Relaxed structures: amorphous Al46Hf32Si22 oxide

A learned potential made each cell by melting and quenching, and DFT then relaxed it at 0 K.

A cell of the glass, with its volume free (Al16Hf11O62Si8), relaxed in r2SCAN+rVV10:
97
Lattice="10.5186 0 0 0 10.5186 0 0 0 10.5186" pbc="T T T"
Al 4.404 3.04 0.001
Hf 9.548 0.781 0.082
Al 8.674 4.235 0.05
O 7.51 5.601 0.149
O 8.809 9.292 0.243
O 3.069 7.728 0.324
O 8.6 2.544 0.503
Hf 2.26 1.113 0.71
O 4.33 1.564 0.946
O 1.504 5.392 0.998
Al 7.103 9.167 1.011
O 6.779 0.437 1.086
O 3.835 4.354 1.098
O 0.717 10.202 1.11
Hf 5.911 5.043 1.301
Al 0.012 6.283 1.354
O 6.368 3.251 1.7
O 9.446 4.926 1.689
Hf 1.958 8.62 1.692
O 1.92 2.778 1.805
Si 2.403 4.313 1.903
O 3.16 10.202 1.905
Al 7.594 1.922 1.962
O 9.087 0.722 2.105
O 5.665 8.994 2.179
Hf 5.128 0.339 2.411
O 5.1 6.553 2.433
O 0.244 7.642 2.439
O 7.994 8.303 2.371
Hf 9.691 9.467 2.837
O 7.319 5.715 2.946
Si 8.611 4.758 3.129
Al 6.524 7.54 3.118
O 8.32 3.168 3.333
O 2.546 5.042 3.319
O 2.894 8.004 3.516
O 6.571 1.282 3.551
O 1.128 9.819 3.691
Hf 3.966 6.211 4.05
O 9.626 5.236 4.268
Si 2.508 9.355 4.382
O 3.845 10.334 4.414
O 5.099 4.67 4.453
O 8.809 9.716 4.528
Al 7.591 2.212 4.686
O 5.948 7.81 4.767
O 4.24 2.359 5.413
O 9.712 7.541 5.492
O 8.907 1.643 5.629
Si 10.073 5.985 5.617
Si 5.186 3.624 5.66
Al 4.456 0.718 5.82
O 1.129 5.915 5.832
O 6.728 3.154 5.864
O 2.213 8.831 5.912
Si 9.151 8.981 5.915
O 3.72 6.504 6.069
Al 6.209 8.767 6.228
O 6.032 0.076 6.381
Al 2.148 7.118 6.474
O 10.346 9.855 6.632
O 7.844 8.88 6.827
O 9.257 5.361 6.865
O 4.887 4.381 7.094
O 3.527 0.251 7.209
Hf 9.762 1.242 7.235
Al 4.9 6.217 7.427
O 5.179 8.086 7.522
O 1.282 1.268 7.601
O 10.391 3.16 7.741
Hf 1.725 9.834 7.754
Al 6.656 0.608 8.071
Si 9.405 4.39 8.12
O 6.538 5.864 8.064
O 1.762 7.652 8.111
O 5.629 2.054 8.332
Al 6.229 3.912 8.28
O 8.35 0.805 8.625
O 7.995 3.739 8.626
Al 4.166 0.882 8.749
Al 1.467 2.774 8.665
O 1.995 4.46 8.764
O 8.827 7.5 8.881
O 3.997 6.455 8.96
O 0.087 9.716 9.129
O 5.509 10.227 9.109
Al 7.322 6.769 9.324
O 3.134 2.231 9.463
Hf 4.525 8.446 9.466
O 2.96 10.112 9.523
O 9.937 4.962 9.55
Hf 2.097 6.194 9.58
Si 9.786 8.439 9.715
O 5.517 4.169 9.874
O 0.645 1.847 10.047
O 6.344 7.981 10.282
O 0.342 7.417 10.477

A cell of the glass, with its volume free (Al16Hf12O64Si8), relaxed in r2SCAN+rVV10:
100
Lattice="10.4647 0 0 0 10.4647 0 0 0 10.4647" pbc="T T T"
Si 8.733 4.217 0.353
O 1.343 7.057 0.644
O 7.217 0.768 0.664
O 8.992 2.687 0.79
Si 3.599 4.585 0.768
O 4.527 1.338 1.282
O 4.372 8.453 1.344
O 1.535 2.15 1.366
O 3.784 6.078 1.429
Hf 5.522 10.174 1.394
Al 5.488 7.064 1.528
O 6.98 8.523 1.463
O 8.434 5.168 1.648
O 9.453 0.439 1.837
Hf 0.043 6.042 1.836
Al 7.877 1.824 1.946
Al 8.647 9.176 1.879
Al 0.771 0.677 1.952
O 6.571 3.228 2.015
O 1.617 9.647 1.965
O 3.648 3.641 2.133
Hf 2.564 8.021 2.099
O 9.594 7.741 2.317
Al 4.988 2.494 2.457
O 0.894 4.422 2.808
Al 2.003 2.995 2.859
Al 7.113 4.704 2.868
O 6.007 6.132 2.991
O 1.285 6.862 3.303
O 5.187 9.918 3.308
O 7.255 1.079 3.366
O 1.196 1.462 3.658
O 8.552 9.348 3.792
O 4.688 2.074 4.116
O 8.032 4.027 4.13
O 3.193 8.359 4.148
O 9.701 5.933 4.441
Hf 10.113 8.035 4.379
O 2.613 3.604 4.515
Si 7.829 0.167 4.551
Al 5.071 6.133 4.622
Hf 1.235 5.153 4.732
O 5.247 4.443 4.811
O 0.78 9.601 4.777
Si 1.47 0.579 5.041
Si 4.172 3.262 5.08
Hf 4.634 9.718 5.085
O 3.299 6.094 5.198
O 3.038 0.426 5.331
O 5.576 7.667 5.328
Si 8.785 4.71 5.375
O 8.796 1.059 5.476
Si 2.657 7.573 5.503
O 6.73 9.928 5.539
O 10.345 3.926 5.645
O 1.119 7.08 5.822
O 7.77 5.962 6.089
O 9.188 8.152 6.192
O 0.914 1.156 6.486
O 3.992 2.939 6.625
Hf 7.17 8.052 6.567
O 3.262 8.517 6.672
O 8.239 3.712 6.762
Hf 9.471 2.065 6.981
O 4.851 0.124 7.353
Al 9.877 7.267 7.581
Al 4.007 1.7 7.776
Al 7.827 5.194 7.772
O 9.746 5.447 7.834
O 6.029 4.932 8.024
O 9.748 0.311 8.131
O 5.763 7.563 8.057
O 7.372 9.554 8.051
Al 6.397 0.565 8.434
O 8.196 7.088 8.38
O 0.568 8.26 8.415
Hf 1.176 10.345 8.364
O 7.86 1.695 8.543
Hf 4.22 8.847 8.479
O 1.565 5.787 8.589
O 0.379 3.14 8.75
O 2.589 1.442 8.754
O 5.386 2.035 8.846
Si 0.394 4.773 8.844
Al 5.158 6.076 9.068
Al 6.077 3.578 9.187
O 3.655 6.977 9.18
Al 1.877 7.351 9.39
O 2.531 9.161 9.445
O 7.743 4.264 9.558
Hf 7.242 8.308 9.72
O 5.605 9.742 9.735
Hf 9.031 0.723 10.012
Al 1.667 2.377 10.045
O 0.623 0.754 10.142
O 4.887 4.462 10.201
O 2.356 4.029 10.371
O 10.139 4.993 10.387
O 6.182 6.681 10.419
O 8.908 9.201 10.456

A cell of the glass, with its volume free (Al18Hf11O65Si8), relaxed in r2SCAN+rVV10:
102
Lattice="10.892 0 0 0 10.892 0 0 0 10.892" pbc="T T T"
Hf 1.26 5.569 0.048
O 1.267 0.602 0.074
O 1.02 3.575 0.314
Al 2.101 2.142 0.492
Al 5.775 3.113 0.504
O 9.769 7.974 0.541
Al 10.568 0.19 0.754
O 9.757 1.803 0.798
O 3.815 2.669 0.967
Al 6.367 5.924 1.178
O 2.641 8.266 1.191
Al 6.728 0.415 1.334
O 5.42 4.518 1.501
O 10.609 5.449 1.456
O 5.692 10.018 1.482
O 2.57 5.556 1.738
O 6.507 2.11 1.806
O 7.935 5.732 1.785
O 5.509 7.217 1.957
Hf 10.673 3.449 2.06
Hf 9.329 6.902 2.113
O 1.393 2.086 2.183
O 10.106 10.162 2.215
Hf 3.658 4.086 2.443
Al 6.019 8.761 2.57
Hf 3.447 7.247 2.682
O 7.881 8.625 2.733
O 7.856 0.341 2.757
Al 7.669 2.077 3.247
Si 8.812 9.964 3.194
O 9.187 2.9 3.255
O 3.442 0.275 3.592
Al 2.174 1.418 3.583
O 4.352 5.513 3.705
O 4.518 8.791 3.668
O 0.56 4.313 3.77
O 3.094 2.916 4.027
O 9.971 6.866 4.02
O 2.043 7.288 4.023
O 7.453 5.411 4.423
O 0.741 1.24 4.637
Si 3.815 9.969 4.623
O 6.849 1.997 4.746
Al 5.786 5.536 4.766
O 8.916 9.874 4.781
Hf 0.799 6.187 4.964
Al 8.739 6.212 5.159
Hf 0.288 3.153 5.435
O 2.367 9.726 5.373
O 5.371 3.986 5.583
O 5.649 6.979 5.678
O 4.894 10.24 5.776
Si 6.154 2.606 6.022
Hf 3.375 3.352 6.033
O 1.779 4.678 5.971
O 9.956 5.12 5.964
Hf 1.31 0.131 6.404
O 8.824 7.487 6.398
Al 8.962 9.281 6.436
O 1.812 2.207 6.516
O 4.792 1.857 6.596
O 9.722 2.514 6.583
O 0.806 6.866 6.916
O 10.501 10.06 6.915
Al 4.604 0.16 7.277
O 7.154 2.703 7.292
Si 5.487 6.869 7.264
O 3.866 6.935 7.549
Si 8.697 2.956 7.726
O 2.902 0.149 7.753
O 3.446 4.184 7.798
O 6.124 5.477 7.832
Hf 9.952 6.191 7.82
O 8.294 10.286 7.884
Hf 2.332 5.933 8.115
O 6.227 8.065 8.065
O 8.627 4.481 8.347
Al 9.904 0.113 8.416
O 0.701 0.623 8.493
O 5.54 0.007 8.67
O 9.1 1.83 8.888
O 9.531 7.809 8.88
O 0.39 5.385 9.063
Al 6.77 4.654 9.248
Al 7.062 10.443 9.172
Si 2.116 0.386 9.32
Al 3.655 3.464 9.375
O 2.809 1.906 9.657
O 5.346 3.5 9.705
O 2.015 7.269 9.79
Al 6.13 7.764 9.76
O 2.648 9.833 9.858
O 2.886 4.914 9.979
O 9.836 10.215 10.129
Si 9.158 8.68 10.152
O 7.501 8.927 10.187
O 6.618 6.153 10.331
O 4.55 8.047 10.306
Al 8.473 2.095 10.543
Si 3.009 8.404 10.493
O 7.401 0.666 10.601
O 7.506 3.532 10.621

A cell of the glass, with its volume free (Al16Hf12O64Si8), relaxed in r2SCAN+rVV10:
100
Lattice="10.4631 0 0 0 10.4631 0 0 0 10.4631" pbc="T T T"
O 3.598 0.11 0.127
O 0.196 7.684 0.1
O 7.976 5.085 0.234
O 0.405 4.9 0.315
O 4.894 8.02 0.292
O 3.745 5.377 0.353
O 7.609 7.746 0.838
Al 3.328 3.738 0.853
O 4.961 3.136 1.147
O 9.595 10.012 1.238
O 1.527 0.811 1.427
O 9.76 2.552 1.704
O 2.711 8.781 1.719
Si 0.934 5.153 1.823
O 5.733 5.675 1.776
Hf 3.879 7.103 1.816
Hf 0.692 8.498 1.802
Al 3.172 0.066 1.901
O 1.69 6.582 2.028
O 2.264 4.144 2.31
Si 8.156 7.627 2.29
Al 10.264 0.901 2.401
O 4.944 0.417 2.526
O 7.341 3.616 2.511
O 9.722 7.416 2.796
Hf 5.672 2.189 2.866
Si 6.664 5.077 2.937
O 10.299 4.824 2.984
O 7.835 6.175 3.097
Al 9.064 3.192 3.293
O 7.493 8.694 3.272
O 4.749 8.091 3.356
O 0.35 9.878 3.362
O 4.1 3.029 3.599
O 8.85 1.402 3.68
O 3.666 5.893 3.67
O 2.973 10.438 3.712
Si 3.166 4.333 3.769
Al 9.367 5.936 4.086
Al 4.517 9.742 4.129
O 1.016 1.895 4.243
O 5.917 4.88 4.311
Al 1.446 0.185 4.454
O 8.735 4.285 4.735
O 6.61 2.278 4.817
Si 7.007 8.706 4.802
Al 4.505 7.09 4.922
O 6.132 10.084 4.86
O 2.51 4.214 5.206
O 6.294 7.38 5.407
Hf 7.989 0.926 5.52
Al 6.378 3.85 5.625
O 3.889 8.693 5.582
O 9.34 6.68 5.682
O 8.258 9.255 5.684
O 9.504 2.127 6.211
Hf 1.113 2.516 6.154
O 1.482 10.44 6.151
O 4.32 0.805 6.394
O 4.429 6.07 6.417
O 4.905 3.516 6.531
O 0.583 4.333 6.563
Al 3.305 4.627 6.779
Hf 9.208 4.797 6.85
O 7.11 4.903 6.829
Al 3.918 9.682 7.032
Si 4.302 2.162 7.241
Al 6.108 6.358 7.158
O 2.817 2.839 7.334
Hf 9.1 8.171 7.281
O 9.711 10.23 7.367
O 7.501 1.343 7.527
O 0.704 8.289 7.709
Si 0.922 10.048 7.705
O 7.194 7.577 7.88
Al 9.357 1.607 7.96
O 0.813 1.456 8.051
O 2.553 5.446 8.2
O 9.602 6.274 8.195
O 4.9 8.936 8.323
O 2.622 10.032 8.28
O 9.32 3.431 8.458
O 4.935 1.967 8.695
O 5.461 5.773 8.868
Al 6.573 1.437 9.084
Hf 0.889 6.67 9.08
Al 3.766 6.178 9.23
O 8.682 9.006 9.267
O 2.74 7.575 9.552
O 0.603 10.052 9.564
O 9.124 1.237 9.736
Hf 6.659 8.549 9.676
Al 3.73 9.049 9.682
Hf 2.021 1.123 9.848
O 7.098 2.861 10.023
O 6.575 10.436 9.999
Si 9.504 10.14 10.079
O 2.34 2.966 10.206
Hf 9.085 3.478 10.423
Hf 6.12 4.582 10.455

A cell of the glass, with its volume free (Al16Hf11O62Si8), relaxed in r2SCAN+rVV10:
97
Lattice="10.7583 0 0 0 10.7583 0 0 0 10.7583" pbc="T T T"
Si 9.07 8.54 0.149
O 1.128 1.261 0.282
Al 5.332 1.848 0.395
O 10.351 9.471 0.446
O 2.879 10.036 0.449
O 7.078 1.033 0.612
Hf 0.315 3.094 0.589
O 5.552 9.054 0.643
O 2.157 7.154 0.677
Al 2.717 1.002 1.051
O 0.282 5.196 1.093
O 9.205 2.559 1.164
O 5.548 3.452 1.259
O 6.719 5.576 1.417
O 8.209 8.226 1.493
Hf 6.403 7.481 1.712
O 4.608 0.907 1.8
O 0.531 3.183 2.558
Al 6.242 4.266 2.643
Hf 2.542 7.214 2.554
O 4.572 7.357 2.658
O 2.365 1.171 2.759
Al 0.602 5.01 2.917
Si 3.891 1.271 3.236
Hf 9.32 2.746 3.195
O 2.451 5.138 3.269
O 7.559 3.484 3.382
O 0.644 6.81 3.399
O 2.349 8.98 3.394
O 6.871 7.283 3.665
O 4.288 2.716 3.806
O 5.235 5.111 3.864
O 9.324 1.001 4.044
Al 3.696 4.277 4.159
O 10.032 4.489 4.174
Al 5.249 6.83 4.264
O 4.238 0.207 4.433
O 10.643 9.541 4.716
Al 0.184 7.832 4.756
O 8.031 9.456 4.794
Si 9.317 10.417 4.907
Al 7.908 7.758 4.998
O 3.868 7.36 5.222
Hf 2.78 9.458 5.212
O 9.467 7.002 5.339
O 3.553 4.545 5.949
Al 4.902 0.651 6.036
O 1.537 7.928 5.97
O 2.01 0.329 6.136
Hf 9.893 4.992 6.098
O 6.54 7.262 6.103
O 6.593 0.877 6.197
O 1.024 5.291 6.442
O 9.094 0.207 6.509
O 4.456 9.69 6.518
Hf 2.655 6.358 6.625
O 4.308 2.115 6.748
O 5.992 4.361 6.823
O 10.121 3.05 6.943
Si 4.563 3.67 7.012
Al 5.573 8.481 7.095
Si 7.54 0.112 7.204
O 8.364 5.535 7.28
Al 6.618 5.887 7.34
O 6.924 9.455 7.637
Si 1.816 0.788 7.655
O 4.757 6.909 7.729
Al 9.742 1.477 7.774
O 1.827 2.434 7.989
O 0.293 0.356 8.222
Al 0.394 3.64 8.4
O 8.096 1.086 8.458
O 4.088 4.052 8.534
O 10.417 5.251 8.71
O 2.531 6.364 8.69
O 2.678 0.026 8.751
Al 8.696 5.755 9.116
O 6.89 6.216 9.087
Si 3.979 6.918 9.228
Al 2.915 3.043 9.336
O 0.92 8.242 9.264
O 10.061 2.526 9.383
O 4.021 8.525 9.383
O 6.163 2.774 9.739
O 1.526 4.035 9.845
O 5.207 0.148 9.932
O 8.049 9.388 9.984
Hf 1.07 10.026 9.957
O 8.141 4.353 10.121
Hf 0.81 6.419 10.131
Hf 8.112 2.336 10.186
O 9.458 7.076 10.189
Hf 6.083 4.706 10.382
O 4.61 6.13 10.452
Si 4.279 9.678 10.466
O 3.56 2.173 10.682
Al 6.743 10.247 10.661
